Relaxed structures from a DFT study of anatase TiO2; (100) film at -3% biaxial strain

They can include metastable forms, forms that only their symmetry keeps from distorting, and reference structures, such as a clean host or a free molecule. Many lattices were held, and may come from another functional. Learned potentials proposed many of the starting structures, and made any amorphous part.

A crystal, started in the anatase structure (TiO2), relaxed in PBEsol while clamped as a (100) film:
{"group": "Imma", "cell": {"a": 3.657, "b": 3.863, "c": 9.266}, "sites": [["O", "4e", 0, 0.25, 0.3361], ["O", "4e", 0, 0.25, 0.9131], ["Ti", "4e", 0, 0.25, 0.1194]]}

A crystal, started in the anatase structure (TiO2), relaxed in r2SCAN+rVV10 while clamped as a (100) film:
{"group": "Imma", "cell": {"a": 3.662, "b": 3.866, "c": 9.242}, "sites": [["O", "4e", 0, 0.25, 0.3367], ["O", "4e", 0, 0.25, 0.9128], ["Ti", "4e", 0, 0.25, 0.1197]]}

A crystal, started in the anatase structure (TiO2), relaxed in LDA while clamped as a (100) film:
{"group": "Imma", "cell": {"a": 3.63, "b": 3.831, "c": 9.177}, "sites": [["O", "4e", 0, 0.25, 0.3363], ["O", "4e", 0, 0.25, 0.9124], ["Ti", "4e", 0, 0.25, 0.1195]]}
